Relaxed structures from a DFT study of S on C's site at the single Shockley stacking fault (3,1) on (0001) in SiC (P63mc); 4H polytype

They can include metastable forms, forms that only their symmetry keeps from distorting, and reference structures, such as a clean host or a free molecule. Many lattices were held, and may come from another functional. Learned potentials proposed many of the starting structures, and made any amorphous part.

A periodic cell with the fault and a point defect at one site (143 C, 1 S and 144 Si atoms), relaxed in r2SCAN:
288
Lattice="9.2277 -5.3276 0 0 10.6552 0 -1.538 -0.8879 30.2142" pbc="T T T"
C 4.612 -2.667 1.885
C 7.687 -2.666 1.886
C -0.002 -0.002 1.887
C 3.074 -0.003 1.886
C 6.15 -0.002 1.885
C 1.536 2.662 1.886
C 4.611 2.661 1.886
C 7.687 2.661 1.886
C -0.002 5.326 1.885
C 3.073 5.325 1.885
C 6.149 5.325 1.886
C 1.536 7.989 1.886
Si 7.686 -4.442 2.505
Si 3.074 -1.779 2.505
Si 6.149 -1.778 2.505
Si 1.536 0.886 2.505
Si 4.612 0.885 2.505
Si 7.687 0.885 2.505
Si 6.149 3.549 2.505
Si -0.003 3.55 2.506
Si 3.074 3.55 2.506
Si 1.536 6.213 2.505
Si 4.611 6.213 2.505
Si -0.003 8.876 2.505
C 7.684 -4.442 4.393
C 3.073 -1.78 4.393
C 6.147 -1.778 4.393
C 1.535 0.886 4.393
C 4.612 0.884 4.393
C 7.685 0.884 4.393
C 6.147 3.548 4.393
C -0.004 3.55 4.393
C 3.073 3.55 4.393
C 1.534 6.211 4.393
C 4.609 6.212 4.393
C -0.004 8.874 4.393
Si 6.143 -3.553 5.018
Si 1.536 -0.892 5.016
Si 4.61 -0.891 5.023
Si 7.684 -0.891 5.022
Si -0.004 1.775 5.016
Si 3.076 1.775 5.017
Si 6.149 1.772 5.023
Si 1.534 4.436 5.023
Si 4.61 4.437 5.023
Si 7.685 4.436 5.015
Si -0.004 7.095 5.018
Si 3.071 7.099 5.022
C 6.138 -3.55 6.911
C 1.535 -0.893 6.91
C 4.608 -0.89 6.918
C 7.682 -0.892 6.916
C -0.005 1.774 6.91
C 3.081 1.777 6.908
C 6.15 1.773 6.917
C 1.534 4.434 6.918
C 4.611 4.438 6.918
C 7.687 4.437 6.909
C -0.004 7.089 6.911
C 3.069 7.097 6.916
Si 7.673 -4.434 7.509
Si 3.072 -1.784 7.537
Si 6.143 -1.776 7.544
Si 1.548 0.893 7.51
Si 4.613 0.885 7.543
Si 7.683 0.881 7.543
Si 6.149 3.549 7.537
Si -0.007 3.551 7.537
Si 3.074 3.55 7.543
Si 1.535 6.206 7.544
Si 4.605 6.211 7.543
Si -0.003 8.86 7.509
C 7.67 -4.432 9.405
C 3.07 -1.784 9.424
C 6.143 -1.777 9.433
C 1.548 0.893 9.4
C 4.61 0.887 9.428
C 7.685 0.882 9.432
C -0.009 3.549 9.424
C 3.074 3.546 9.428
C 6.155 3.552 9.425
C 1.533 6.207 9.433
C 4.608 6.212 9.432
C -0.002 8.856 9.405
Si -0.005 -0.004 9.831
Si 4.607 -2.667 10.071
Si 7.681 -2.654 10.06
Si 3.08 -0.011 10.062
Si 6.142 0 10.08
Si 1.532 2.671 10.062
Si 4.617 2.664 10.067
Si 7.68 2.652 10.061
Si -0.006 5.321 10.071
Si 3.073 5.318 10.08
Si 6.138 5.323 10.061
Si 1.543 7.977 10.061
C 3.116 -0.043 11.93
C 1.522 2.718 11.931
C 4.649 2.683 11.94
C 4.604 -2.667 11.964
C 7.666 -2.638 11.961
S 0.052 0.029 11.992
C 6.138 0.008 11.969
C 7.674 2.633 11.961
C -0.007 5.319 11.964
C 3.077 5.31 11.969
C 6.118 5.328 11.961
C 1.549 7.956 11.961
Si 3.076 -1.778 12.598
Si 6.119 -1.748 12.599
Si 4.582 0.931 12.631
Si 7.673 0.853 12.6
Si 3.099 3.501 12.631
Si 6.149 3.549 12.6
Si -0.001 3.551 12.598
Si 1.547 6.171 12.599
Si 4.576 6.217 12.6
Si 7.476 -4.32 12.68
Si -0.002 8.632 12.68
Si 2.057 1.186 12.822
C 7.669 -4.434 14.508
C 3.074 -1.773 14.484
C 6.149 -1.779 14.484
C 4.652 0.872 14.512
C 7.696 0.88 14.484
C 0.002 3.546 14.484
C 6.149 3.549 14.486
C 3.083 3.59 14.512
C 1.535 6.212 14.484
C 4.611 6.223 14.484
C -0.004 8.856 14.508
C 1.517 0.874 14.559
Si 6.128 -3.539 15.131
Si 1.537 -0.891 15.127
Si 4.623 -0.883 15.123
Si 7.685 -0.893 15.114
Si -0.002 1.774 15.127
Si 3.101 1.789 15.059
Si 6.162 1.763 15.126
Si 1.548 4.443 15.123
Si 7.68 4.433 15.118
Si 4.609 4.453 15.126
Si 0.001 7.074 15.131
Si 3.071 7.1 15.114
C 6.148 -3.549 17.01
C 1.541 -0.895 17.007
C 4.612 -0.892 17.005
C 7.689 -0.889 17
C -0.003 1.779 17.007
C 3.087 1.781 16.993
C 6.159 1.78 17.008
C 1.535 4.438 17.005
C 4.623 4.442 17.008
C 7.693 4.44 16.999
C 0.002 7.097 17.01
C 3.075 7.101 17
Si 4.608 -2.662 17.636
Si 7.691 -2.661 17.635
Si 0.005 0.001 17.625
Si 3.078 0.008 17.625
Si 6.15 0.001 17.626
Si 1.548 2.66 17.625
Si 4.615 2.663 17.631
Si 7.691 2.664 17.635
Si 0 5.319 17.636
Si 3.077 5.324 17.626
Si 6.154 5.326 17.635
Si 1.542 7.989 17.635
C 4.613 -2.666 19.526
C 7.689 -2.664 19.525
C 0.001 -0.001 19.52
C 3.077 0 19.521
C 6.152 -0.001 19.521
C 1.54 2.662 19.521
C 4.617 2.664 19.525
C 7.693 2.664 19.525
C -0.001 5.326 19.526
C 3.077 5.326 19.521
C 6.155 5.328 19.525
C 1.539 7.988 19.525
Si 1.54 -0.888 20.147
Si 4.613 -0.888 20.148
Si 0.002 1.775 20.147
Si 3.078 1.775 20.148
Si 6.153 1.776 20.149
Si 1.539 4.437 20.148
Si 4.616 4.438 20.149
Si 6.152 -3.552 20.152
Si 7.689 -0.889 20.151
Si 7.693 4.44 20.151
Si 0.001 7.102 20.151
Si 3.076 7.1 20.151
C 6.152 -3.553 22.044
C 1.538 -0.889 22.041
C 4.614 -0.889 22.042
C 7.689 -0.889 22.043
C 0 1.774 22.041
C 3.076 1.774 22.042
C 6.153 1.774 22.042
C 1.538 4.438 22.042
C 4.614 4.439 22.043
C 7.69 4.438 22.043
C 0 7.102 22.044
C 3.076 7.101 22.043
Si 4.614 -2.665 22.663
Si 7.69 -2.666 22.663
Si 0.001 -0.001 22.663
Si 3.076 -0.001 22.662
Si 6.151 -0.001 22.663
Si 1.538 2.662 22.662
Si 4.614 2.662 22.662
Si 7.69 2.662 22.663
Si 0 5.326 22.663
Si 3.076 5.326 22.663
Si 6.152 5.326 22.663
Si 1.538 7.99 22.663
C 4.613 -2.665 24.551
C 7.689 -2.666 24.55
C 0 -0.002 24.55
C 3.075 -0.002 24.55
C 6.151 -0.002 24.55
C 1.537 2.662 24.55
C 4.613 2.662 24.55
C 7.689 2.662 24.551
C -0.001 5.326 24.55
C 3.075 5.326 24.551
C 6.151 5.326 24.551
C 1.537 7.99 24.55
Si 7.689 -4.441 25.178
Si 3.075 -1.777 25.178
Si 6.151 -1.778 25.178
Si 1.537 0.886 25.177
Si 4.613 0.886 25.177
Si 7.689 0.886 25.178
Si 0 3.55 25.178
Si 3.075 3.55 25.177
Si 6.151 3.55 25.178
Si 1.537 6.214 25.178
Si 4.613 6.214 25.178
Si -0.001 8.878 25.178
C 7.689 -4.441 27.072
C 3.075 -1.777 27.072
C 6.151 -1.778 27.071
C 1.537 0.886 27.071
C 4.613 0.886 27.071
C 7.689 0.886 27.071
C -0.001 3.55 27.071
C 3.075 3.55 27.071
C 6.151 3.55 27.072
C 1.537 6.214 27.071
C 4.613 6.214 27.072
C -0.001 8.878 27.072
Si 4.613 -2.665 27.691
Si 7.689 -2.665 27.691
Si -0.001 -0.002 27.691
Si 3.075 -0.002 27.691
Si 6.151 -0.002 27.691
Si 1.537 2.662 27.691
Si 4.613 2.662 27.691
Si 7.689 2.662 27.691
Si -0.001 5.326 27.691
Si 3.075 5.326 27.691
Si 6.151 5.326 27.691
Si 1.537 7.99 27.691
C 4.613 -2.665 29.579
C 7.689 -2.665 29.579
C -0.001 -0.002 29.58
C 3.075 -0.002 29.579
C 6.151 -0.002 29.579
C 1.537 2.662 29.579
C 4.613 2.662 29.579
C 7.689 2.662 29.58
C -0.001 5.326 29.579
C 3.075 5.326 29.579
C 6.151 5.326 29.58
C 1.537 7.99 29.579
Si 6.151 -3.553 30.206
Si 1.537 -0.89 30.206
Si 4.613 -0.89 30.206
Si 7.689 -0.889 30.206
Si -0.001 1.774 30.206
Si 3.075 1.774 30.206
Si 6.151 1.774 30.206
Si 1.537 4.438 30.206
Si 4.613 4.438 30.206
Si 7.689 4.438 30.207
Si -0.001 7.102 30.206
Si 3.075 7.102 30.206

A periodic cell with the fault and a point defect at one site (143 C, 1 S and 144 Si atoms), relaxed in r2SCAN:
288
Lattice="9.2277 -5.3276 0 0 10.6552 0 -1.538 -0.8879 30.2142" pbc="T T T"
C 4.616 -2.665 1.888
C 7.692 -2.665 1.888
C 0.002 -0.001 1.888
C 3.078 -0.001 1.888
C 6.154 -0.001 1.887
C 1.54 2.663 1.888
C 4.615 2.662 1.887
C 7.692 2.662 1.888
C 0.002 5.327 1.888
C 3.078 5.326 1.887
C 6.154 5.326 1.888
C 1.54 7.99 1.888
Si 7.691 -4.441 2.507
Si 3.079 -1.777 2.507
Si 6.154 -1.776 2.507
Si 1.54 0.887 2.506
Si 4.616 0.886 2.507
Si 7.691 0.886 2.507
Si 6.153 3.549 2.507
Si 0.002 3.552 2.507
Si 3.078 3.551 2.507
Si 1.541 6.214 2.507
Si 4.615 6.214 2.507
Si 0.002 8.877 2.506
C 7.69 -4.441 4.395
C 3.078 -1.778 4.395
C 6.152 -1.776 4.395
C 1.54 0.887 4.394
C 4.616 0.885 4.395
C 7.69 0.884 4.394
C 6.152 3.548 4.395
C 0.002 3.551 4.395
C 3.078 3.551 4.395
C 1.54 6.213 4.395
C 4.613 6.213 4.395
C 0.001 8.875 4.394
Si 6.149 -3.552 5.019
Si 1.54 -0.89 5.017
Si 4.614 -0.89 5.025
Si 7.69 -0.891 5.025
Si 0.001 1.776 5.018
Si 3.081 1.776 5.019
Si 6.154 1.772 5.024
Si 1.541 4.438 5.024
Si 4.615 4.438 5.025
Si 7.689 4.436 5.018
Si 0.001 7.096 5.019
Si 3.077 7.101 5.025
C 6.144 -3.549 6.91
C 1.538 -0.89 6.911
C 4.613 -0.889 6.919
C 7.69 -0.893 6.919
C 0.001 1.775 6.912
C 3.086 1.778 6.913
C 6.155 1.77 6.918
C 1.542 4.436 6.918
C 4.617 4.438 6.919
C 7.689 4.436 6.912
C 0.001 7.09 6.913
C 3.075 7.102 6.92
Si 7.677 -4.435 7.512
Si 3.075 -1.778 7.539
Si 6.15 -1.777 7.545
Si 1.551 0.894 7.511
Si 4.619 0.885 7.545
Si 7.689 0.88 7.545
Si 6.152 3.545 7.539
Si 0.004 3.552 7.539
Si 3.081 3.553 7.545
Si 1.542 6.209 7.545
Si 4.612 6.214 7.545
Si 0 8.861 7.51
C 7.678 -4.434 9.403
C 3.071 -1.775 9.427
C 6.151 -1.78 9.43
C 1.556 0.896 9.407
C 4.618 0.885 9.434
C 7.692 0.879 9.434
C 0.007 3.549 9.426
C 6.156 3.544 9.426
C 3.083 3.551 9.434
C 1.541 6.211 9.434
C 4.616 6.215 9.43
C 0.001 8.857 9.407
Si 0.003 -0.003 9.833
Si 4.61 -2.663 10.069
Si 7.694 -2.656 10.064
Si 3.088 -0.004 10.063
Si 6.153 -0.009 10.082
Si 7.684 2.65 10.062
Si 1.545 2.674 10.062
Si 4.62 2.661 10.072
Si 0.004 5.322 10.072
Si 3.084 5.329 10.081
Si 6.146 5.317 10.064
Si 1.547 7.981 10.063
C 4.581 -2.645 11.943
C 7.705 -2.609 11.932
C 6.112 5.285 11.933
S -0.052 0.028 11.995
C 3.109 -0.001 11.963
C 6.15 -0.016 11.97
C 7.679 2.628 11.963
C 1.562 2.689 11.962
C 4.624 2.66 11.965
C 0.007 5.319 11.965
C 3.089 5.335 11.97
C 1.555 7.961 11.963
Si 3.08 -1.779 12.602
Si 6.13 -1.824 12.633
Si 7.682 0.844 12.601
Si 4.65 0.889 12.602
Si 6.153 3.549 12.6
Si 0.001 3.551 12.6
Si 3.109 3.579 12.601
Si 1.555 6.181 12.602
Si 4.644 6.257 12.633
Si 1.753 1.008 12.683
Si 0.003 8.63 12.683
Si 7.175 -4.143 12.821
C 3.079 -1.778 14.487
C 6.145 -1.738 14.513
C 1.561 0.894 14.51
C 4.617 0.896 14.486
C 7.693 0.884 14.486
C -0.002 3.546 14.486
C 3.08 3.55 14.485
C 6.156 3.554 14.486
C 1.534 6.207 14.486
C 4.577 6.201 14.513
C 0.006 8.855 14.51
C 7.71 -4.453 14.559
Si 6.128 -3.539 15.063
Si 1.547 -0.895 15.121
Si 4.62 -0.874 15.127
Si 7.681 -0.886 15.125
Si 0.003 1.773 15.129
Si 3.101 1.789 15.132
Si 6.157 1.772 15.116
Si 1.543 4.435 15.115
Si 4.607 4.445 15.125
Si 7.693 4.436 15.129
Si 0.002 7.074 15.133
Si 3.067 7.091 15.127
C 6.143 -3.546 16.995
C 1.537 -0.887 17.001
C 4.607 -0.886 17.009
C 7.695 -0.889 17.007
C 0.006 1.78 17.008
C 3.082 1.779 17.011
C 6.155 1.774 17.001
C 1.541 4.439 17.001
C 4.618 4.436 17.007
C 7.69 4.433 17.009
C 0.001 7.097 17.011
C 3.072 7.108 17.009
Si 4.614 -2.664 17.632
Si 7.683 -2.667 17.627
Si -0.002 0.002 17.626
Si 3.076 -0.001 17.637
Si 6.153 -0.003 17.627
Si 1.539 2.667 17.637
Si 4.622 2.666 17.638
Si 7.688 2.662 17.637
Si 0.002 5.32 17.638
Si 3.08 5.329 17.627
Si 6.152 5.336 17.627
Si 1.54 7.992 17.636
C 4.613 -2.663 19.527
C 7.691 -2.665 19.523
C 0.001 0 19.522
C 3.075 0.001 19.527
C 6.153 0 19.523
C 1.541 2.665 19.527
C 4.617 2.663 19.528
C 7.691 2.662 19.527
C 0.003 5.326 19.528
C 3.078 5.328 19.523
C 6.154 5.328 19.523
C 1.537 7.992 19.527
Si 6.152 -3.551 20.149
Si 7.69 -0.89 20.15
Si 0 1.776 20.149
Si 4.617 4.441 20.15
Si 7.69 4.44 20.149
Si 1.537 -0.887 20.152
Si 4.614 -0.889 20.151
Si 3.078 1.776 20.153
Si 6.154 1.774 20.153
Si 1.541 4.44 20.152
Si 0.001 7.103 20.153
Si 3.077 7.104 20.15
C 6.153 -3.552 22.044
C 1.539 -0.889 22.045
C 4.615 -0.888 22.044
C 7.691 -0.889 22.044
C 0.001 1.775 22.043
C 3.077 1.775 22.045
C 6.153 1.775 22.045
C 1.539 4.439 22.045
C 4.615 4.439 22.044
C 7.691 4.439 22.043
C 0.001 7.102 22.045
C 3.076 7.102 22.044
Si 4.615 -2.665 22.664
Si 7.691 -2.665 22.664
Si 0.001 -0.001 22.664
Si 3.077 -0.001 22.665
Si 6.153 -0.001 22.665
Si 1.539 2.663 22.665
Si 4.615 2.663 22.665
Si 7.691 2.663 22.665
Si 0.001 5.327 22.665
Si 3.077 5.327 22.665
Si 6.153 5.327 22.664
Si 1.539 7.99 22.665
C 4.615 -2.665 24.552
C 7.691 -2.665 24.552
C 0.001 -0.001 24.552
C 3.077 -0.001 24.552
C 6.153 -0.001 24.552
C 1.539 2.663 24.552
C 4.615 2.663 24.553
C 7.691 2.663 24.552
C 0.001 5.327 24.552
C 3.077 5.327 24.552
C 6.153 5.327 24.552
C 1.539 7.991 24.552
Si 7.691 -4.441 25.179
Si 3.077 -1.777 25.179
Si 6.153 -1.777 25.179
Si 1.539 0.887 25.18
Si 4.615 0.887 25.179
Si 7.691 0.887 25.18
Si 0.001 3.551 25.18
Si 3.077 3.551 25.179
Si 6.153 3.551 25.179
Si 1.539 6.215 25.179
Si 4.616 6.215 25.179
Si 0.001 8.879 25.179
C 7.691 -4.441 27.073
C 3.077 -1.777 27.073
C 6.153 -1.777 27.073
C 1.539 0.887 27.074
C 4.616 0.887 27.073
C 7.691 0.887 27.073
C 0.001 3.551 27.073
C 3.078 3.551 27.073
C 6.154 3.551 27.073
C 1.54 6.214 27.073
C 4.616 6.214 27.073
C 0.002 8.878 27.074
Si 4.616 -2.665 27.693
Si 7.691 -2.665 27.693
Si 0.002 -0.001 27.693
Si 3.078 -0.001 27.693
Si 6.154 -0.001 27.693
Si 1.54 2.663 27.693
Si 4.616 2.663 27.693
Si 7.692 2.663 27.693
Si 0.002 5.327 27.693
Si 3.078 5.327 27.693
Si 6.153 5.326 27.693
Si 1.54 7.99 27.693
C 4.616 -2.665 29.581
C 7.692 -2.665 29.581
C 0.002 -0.001 29.582
C 3.078 -0.001 29.581
C 6.154 -0.001 29.581
C 1.54 2.663 29.581
C 4.616 2.663 29.581
C 7.692 2.663 29.581
C 0.002 5.327 29.581
C 3.078 5.327 29.581
C 6.154 5.327 29.581
C 1.54 7.991 29.581
Si 3.078 -3.553 30.208
Si 6.154 -3.553 30.208
Si -1.536 -0.889 30.208
Si 1.54 -0.889 30.208
Si 4.616 -0.889 30.207
Si 0.002 1.775 30.208
Si 3.078 1.775 30.208
Si 6.154 1.775 30.208
Si -1.535 4.439 30.208
Si 1.54 4.439 30.208
Si 4.616 4.438 30.208
Si 0.003 7.103 30.208

A periodic cell with the fault and a point defect at one site (143 C, 1 S and 144 Si atoms), relaxed in r2SCAN:
288
Lattice="9.2277 -5.3276 0 0 10.6552 0 -1.538 -0.8879 30.2142" pbc="T T T"
Si 6.188 0.004 0.004
Si 9.215 0.046 0.005
Si 7.665 2.748 0.027
Si 6.213 5.264 0.027
Si 3.097 5.356 0.004
Si 4.647 7.957 0.005
Si 3.281 -0.121 0.076
Si 1.536 2.901 0.076
Si 8.671 5.006 0.195
C 4.614 -2.669 1.904
C 7.689 -2.668 1.9
C -0.025 -0.015 1.949
C 3.091 -0.012 1.919
C 6.152 -0.004 1.903
C 7.682 2.645 1.924
C 1.536 2.683 1.919
C 4.607 2.66 1.897
C -0.005 5.331 1.904
C 3.072 5.329 1.903
C 6.132 5.329 1.924
C 1.534 7.993 1.9
Si 3.075 -1.796 2.538
Si 6.15 -1.78 2.526
Si 1.528 0.882 2.513
Si 4.628 0.893 2.54
Si 7.685 0.882 2.538
Si -0.018 3.56 2.538
Si 3.088 3.561 2.54
Si 6.152 3.552 2.531
Si 1.534 6.216 2.526
Si 4.606 6.214 2.538
Si 7.666 -4.441 2.558
Si -0.013 8.859 2.558
C 7.679 -4.437 4.436
C 3.073 -1.78 4.421
C 6.148 -1.779 4.417
C 1.537 0.887 4.406
C 4.613 0.887 4.421
C 7.686 0.879 4.428
C 6.146 3.548 4.422
C -0.005 3.551 4.421
C 3.075 3.552 4.421
C 1.534 6.214 4.417
C 4.605 6.217 4.428
C -0.003 8.869 4.436
Si 1.535 -0.89 5.048
Si 4.612 -0.891 5.048
Si -0.004 1.774 5.048
Si 3.073 1.774 5.046
Si 1.534 4.439 5.048
Si 6.142 -3.551 5.057
Si 7.683 -0.892 5.054
Si 6.151 1.774 5.053
Si 4.612 4.44 5.053
Si 7.683 4.436 5.053
Si -0.005 7.094 5.057
Si 3.069 7.1 5.054
C 6.145 -3.553 6.947
C 1.535 -0.888 6.94
C 4.61 -0.89 6.941
C 7.685 -0.893 6.945
C -0.002 1.773 6.94
C 3.072 1.774 6.939
C 6.148 1.773 6.944
C 1.534 4.438 6.941
C 4.61 4.438 6.944
C 7.685 4.437 6.944
C -0.004 7.098 6.947
C 3.069 7.102 6.945
Si 7.686 -4.441 7.563
Si 3.071 -1.777 7.564
Si 6.147 -1.778 7.567
Si 1.535 0.886 7.563
Si 4.61 0.886 7.563
Si 7.685 0.884 7.566
Si -0.004 3.549 7.564
Si 3.072 3.55 7.563
Si 6.147 3.549 7.566
Si 1.533 6.213 7.567
Si 4.608 6.214 7.566
Si -0.004 8.877 7.563
C 7.687 -4.441 9.449
C 3.072 -1.777 9.45
C 1.535 0.886 9.449
C 4.61 0.886 9.449
C -0.003 3.55 9.449
C 3.072 3.55 9.449
C -0.003 8.878 9.449
C 6.148 -1.777 9.451
C 7.686 0.886 9.451
C 6.148 3.55 9.451
C 1.535 6.213 9.451
C 4.61 6.214 9.451
Si 4.61 -2.665 10.079
Si 7.687 -2.665 10.078
Si -0.003 -0.001 10.078
Si 3.073 -0.001 10.078
Si 6.148 -0.001 10.079
Si 1.535 2.662 10.078
Si 4.61 2.662 10.078
Si 7.687 2.662 10.078
Si -0.003 5.326 10.079
Si 3.073 5.325 10.079
Si 6.149 5.326 10.078
Si 1.535 7.99 10.078
C 4.611 -2.665 11.971
C 7.688 -2.665 11.97
C -0.002 -0.001 11.97
C 3.074 -0.001 11.97
C 6.149 -0.001 11.971
C 1.536 2.663 11.97
C 4.612 2.663 11.97
C 7.688 2.663 11.97
C -0.002 5.327 11.971
C 3.074 5.326 11.971
C 6.15 5.327 11.97
C 1.536 7.99 11.97
Si 7.688 -4.44 12.592
Si 3.074 -1.777 12.592
Si 6.15 -1.777 12.592
Si 1.536 0.887 12.592
Si 4.612 0.887 12.592
Si 7.688 0.887 12.592
Si -0.002 3.551 12.592
Si 3.074 3.551 12.592
Si 6.15 3.551 12.592
Si 1.536 6.215 12.592
Si 4.612 6.215 12.592
Si -0.002 8.879 12.592
C 7.689 -4.44 14.478
C 3.075 -1.776 14.478
C 6.151 -1.776 14.478
C 1.537 0.888 14.478
C 4.613 0.888 14.478
C 7.689 0.888 14.478
C -0.001 3.552 14.478
C 3.075 3.552 14.478
C 6.151 3.552 14.478
C 1.537 6.216 14.478
C 4.613 6.216 14.478
C -0.001 8.88 14.478
Si 6.151 -3.552 15.101
Si 1.537 -0.888 15.101
Si 4.613 -0.888 15.101
Si 7.689 -0.888 15.101
Si -0.001 1.776 15.101
Si 3.075 1.776 15.102
Si 6.151 1.776 15.101
Si 1.537 4.44 15.101
Si 4.613 4.44 15.101
Si 7.689 4.44 15.101
Si -0.001 7.104 15.101
Si 3.075 7.104 15.101
C 6.152 -3.551 16.987
C 1.538 -0.887 16.988
C 4.614 -0.887 16.987
C 7.69 -0.887 16.987
C 0 1.776 16.988
C 3.076 1.776 16.988
C 6.152 1.776 16.987
C 1.538 4.44 16.987
C 4.614 4.44 16.987
C 7.69 4.44 16.988
C 0 7.104 16.987
C 3.076 7.104 16.987
Si 4.614 -2.663 17.615
Si 7.69 -2.663 17.615
Si 0 0.001 17.616
Si 3.076 0.001 17.615
Si 6.152 0.001 17.615
Si 1.538 2.665 17.615
Si 4.614 2.664 17.616
Si 7.69 2.664 17.616
Si 0 5.328 17.615
Si 3.076 5.328 17.615
Si 6.152 5.328 17.616
Si 1.538 7.992 17.615
C 4.616 -2.663 19.505
C 7.691 -2.662 19.506
C 0.001 0.001 19.507
C 3.078 0.001 19.506
C 6.153 0.001 19.506
C 1.539 2.665 19.506
C 4.615 2.665 19.506
C 7.691 2.664 19.507
C 0.001 5.329 19.505
C 3.077 5.329 19.506
C 6.153 5.328 19.507
C 1.54 7.992 19.506
Si 6.153 -3.551 20.134
Si 1.54 -0.888 20.133
Si 4.616 -0.888 20.133
Si 7.691 -0.886 20.133
Si 0.001 1.777 20.133
Si 3.077 1.777 20.134
Si 6.152 1.776 20.134
Si 1.539 4.442 20.133
Si 4.614 4.44 20.134
Si 7.691 4.44 20.134
Si 0.001 7.104 20.134
Si 3.078 7.104 20.133
C 6.154 -3.55 22.025
C 1.541 -0.888 22.024
C 4.618 -0.888 22.023
C 7.693 -0.884 22.023
C 0.002 1.779 22.024
C 3.078 1.777 22.026
C 6.152 1.776 22.025
C 1.54 4.443 22.023
C 4.614 4.44 22.025
C 7.691 4.441 22.026
C 0.002 7.105 22.026
C 3.081 7.104 22.023
Si 4.617 -2.662 22.65
Si 7.691 -2.658 22.644
Si 0.003 0.002 22.641
Si 3.082 0 22.644
Si 6.154 0.001 22.648
Si 1.541 2.669 22.644
Si 7.689 2.663 22.646
Si 0.003 5.33 22.65
Si 3.078 5.33 22.648
Si 6.151 5.328 22.646
Si 1.544 7.99 22.645
Si 4.616 2.665 22.651
C 4.618 -2.661 24.536
C 7.692 -2.653 24.53
C 0.006 0.003 24.533
C 3.086 -0.001 24.529
C 6.156 0 24.532
C 1.542 2.674 24.528
C 4.617 2.666 24.538
C 7.689 2.661 24.531
C 0.005 5.33 24.536
C 3.078 5.331 24.532
C 6.149 5.328 24.531
C 1.548 7.988 24.53
Si 7.679 -4.426 25.136
Si 1.562 0.902 25.136
Si 0.006 8.864 25.136
Si 3.082 -1.775 25.169
Si 6.153 -1.77 25.172
Si 4.623 0.888 25.168
Si 7.692 0.884 25.169
Si 0.004 3.557 25.169
Si 3.081 3.56 25.168
Si 6.154 3.553 25.173
Si 1.544 6.214 25.172
Si 4.611 6.219 25.169
C 7.684 -4.423 27.029
C 1.566 0.904 27.035
C 0.011 8.866 27.029
C 3.083 -1.776 27.065
C 6.156 -1.77 27.068
C 4.621 0.884 27.056
C 7.693 0.884 27.055
C 0.004 3.558 27.065
C 3.076 3.56 27.056
C 6.154 3.553 27.068
C 1.545 6.216 27.068
C 4.612 6.22 27.055
Si 0.01 0.006 27.427
Si 4.625 -2.667 27.699
Si 7.692 -2.65 27.688
Si 3.095 -0.003 27.686
Si 6.157 0.008 27.706
Si 1.545 2.682 27.686
Si 4.6 2.656 27.689
Si 7.696 2.653 27.684
Si 0.003 5.339 27.699
Si 3.086 5.327 27.706
Si 6.146 5.338 27.684
Si 1.552 7.986 27.688
C 6.112 -5.264 29.534
C 4.556 2.63 29.544
C -1.503 7.925 29.534
C 4.618 -2.655 29.589
C 7.678 -2.623 29.583
S -0.06 -0.035 29.592
C 3.104 -0.006 29.581
C 6.15 0.025 29.592
C 1.547 2.691 29.581
C 0.01 5.327 29.589
C 3.097 5.313 29.592
C 1.567 7.96 29.583
Si 6.15 -3.544 30.209
Si 3.067 1.771 30.209
Si 0.006 7.098 30.209
